Relaxed surfaces of AlPd5Au4 (Cmmm)

Miller indices refer to the conventional cell with roughly a = 4.0 Å, b = 19.4 Å, c = 4.0 Å. A slab's termination, or an adsorbate's site, needn't be the most stable one. Unless it was free, the lattice is the bulk crystal's, which may come from another functional.

A (010) slab (2 Al, 8 Au and 10 Pd atoms), relaxed in PBEsol:
20
Lattice="4.0099 0 0 0 3.9953 0 0 0 31.4072" pbc="T T F"
Au 0 0 7.145
Au 2.005 1.998 7.161
Pd 2.005 0 9.13
Pd 0 1.998 9.129
Al 0 0 10.867
Pd 2.005 1.998 10.912
Pd 2.005 0 12.665
Pd 0 1.998 12.68
Au 0 0 14.658
Au 2.005 1.998 14.655
Au 0 1.998 16.749
Au 2.005 0 16.752
Pd 0 0 18.727
Pd 2.005 1.998 18.743
Pd 2.005 0 20.496
Al 0 1.998 20.54
Pd 0 0 22.278
Pd 2.005 1.998 22.278
Au 2.005 0 24.247
Au 0 1.998 24.263

A (151) slab (5 Al, 20 Au and 25 Pd atoms), relaxed in PBEsol:
50
Lattice="5.6605 0 0 1.3894 11.9333 0 0 0 23.5773" pbc="T T F"
Au 1.395 1.194 7.131
Au 4.236 1.176 7.137
Au 2.798 3.69 7.229
Au 5.625 3.679 7.215
Pd 1.425 10.647 7.183
Pd 4.182 10.668 7.199
Pd 1.363 6.092 7.347
Pd 5.63 8.379 7.255
Pd 4.22 6.105 7.351
Al 2.8 8.37 7.453
Au 5.622 11.427 9.449
Au 2.804 2.004 9.535
Au 5.636 2.011 9.54
Pd 2.794 6.705 9.534
Al 5.628 6.711 9.493
Pd 1.368 8.999 9.47
Pd 4.241 8.975 9.471
Au 2.796 11.427 9.462
Pd 1.372 4.433 9.591
Pd 4.21 4.419 9.594
Pd 1.379 7.3 11.714
Pd 4.213 7.306 11.721
Au 2.806 0.334 11.825
Au 5.637 0.317 11.797
Al 2.799 5.034 11.789
Pd 5.63 5.034 11.789
Au 2.793 9.735 11.752
Au 5.622 9.751 11.78
Pd 1.386 2.763 11.857
Pd 4.22 2.769 11.864
Pd 2.804 3.364 14.044
Pd 4.227 5.636 13.987
Pd 1.388 5.65 13.984
Au 2.795 8.065 14.042
Au 5.624 8.057 14.037
Pd 1.358 1.093 14.106
Pd 4.23 1.07 14.107
Al 5.631 3.357 14.084
Au 1.366 10.575 14.128
Au 4.192 10.576 14.115
Al 2.799 1.698 16.124
Pd 1.378 3.964 16.226
Pd 4.235 3.977 16.231
Pd 5.629 1.69 16.322
Au 2.801 6.379 16.348
Au 5.634 6.39 16.363
Au 1.363 8.893 16.44
Au 4.204 8.875 16.446
Pd 2.806 11.334 16.378
Pd 5.563 11.355 16.395

A (131) slab (8 Al, 32 Au and 40 Pd atoms), relaxed in PBEsol:
80
Lattice="5.6605 0 0 -2.8612 21.0107 0 0 0 24.6354" pbc="T T F"
Pd 0.032 20.864 7.323
Al 2.793 20.793 7.506
Pd 1.403 18.628 7.737
Pd -1.431 18.666 7.741
Pd 0.067 8.342 7.963
Pd 2.778 8.32 7.962
Au -0.015 16.289 8.114
Au 2.822 16.295 8.124
Au 1.423 5.947 8.196
Au 4.254 5.979 8.21
Au 0.017 3.542 8.563
Au 2.84 3.527 8.553
Au -1.41 13.864 8.577
Au 1.41 13.876 8.566
Pd 1.416 1.169 9.095
Pd 4.281 1.202 9.121
Pd 0.05 11.509 9.164
Pd 2.799 11.535 9.173
Al -0.006 19.846 9.686
Pd 2.812 19.85 9.751
Al 1.421 9.369 9.857
Pd 4.247 9.392 9.865
Pd -1.431 17.586 10.261
Pd 1.4 17.593 10.265
Pd 0 7.147 10.398
Pd 2.84 7.158 10.407
Au -0.009 15.225 10.746
Au 1.425 4.779 10.812
Au 4.252 4.764 10.805
Au 2.823 15.216 10.754
Au 0.019 2.326 11.23
Au 2.844 2.328 11.227
Au -1.414 12.777 11.23
Au 1.417 12.799 11.249
Pd 1.402 20.95 11.709
Pd -1.418 20.961 11.698
Pd 0.018 10.446 11.813
Pd 2.824 10.433 11.817
Pd -0.009 18.729 12.224
Al 2.817 18.706 12.257
Pd 1.419 8.212 12.412
Al 4.254 8.236 12.378
Pd -1.414 16.508 12.818
Pd 1.392 16.495 12.822
Pd 0.008 5.991 12.927
Pd 2.828 5.98 12.937
Au 1.427 3.602 13.408
Au 4.253 3.604 13.405
Au -0.007 14.142 13.387
Au 2.824 14.164 13.405
Au 0.019 1.166 13.831
Au 2.846 1.151 13.824
Au -1.414 11.725 13.881
Au 1.419 11.716 13.889
Pd -1.43 19.783 14.228
Pd 1.41 19.794 14.238
Pd 0.01 9.348 14.37
Pd 2.841 9.355 14.374
Pd 2.823 17.549 14.77
Al -0.011 17.572 14.778
Al 1.416 7.095 14.949
Pd 4.258 7.091 14.884
Pd -0.01 4.728 15.514
Pd 2.855 4.761 15.541
Pd -1.389 15.406 15.463
Pd 1.36 15.432 15.472
Au 1.431 2.403 16.082
Au 4.254 2.389 16.072
Au 0 13.065 16.07
Au 2.82 13.077 16.058
Au -2.844 20.962 16.425
Au -0.013 20.995 16.44
Au -1.412 10.646 16.511
Au 1.425 10.652 16.522
Pd -1.368 18.621 16.673
Pd 1.343 18.599 16.672
Pd 0.007 8.313 16.899
Pd 2.841 8.275 16.895
Al 4.278 6.149 17.13
Pd 1.378 6.077 17.313
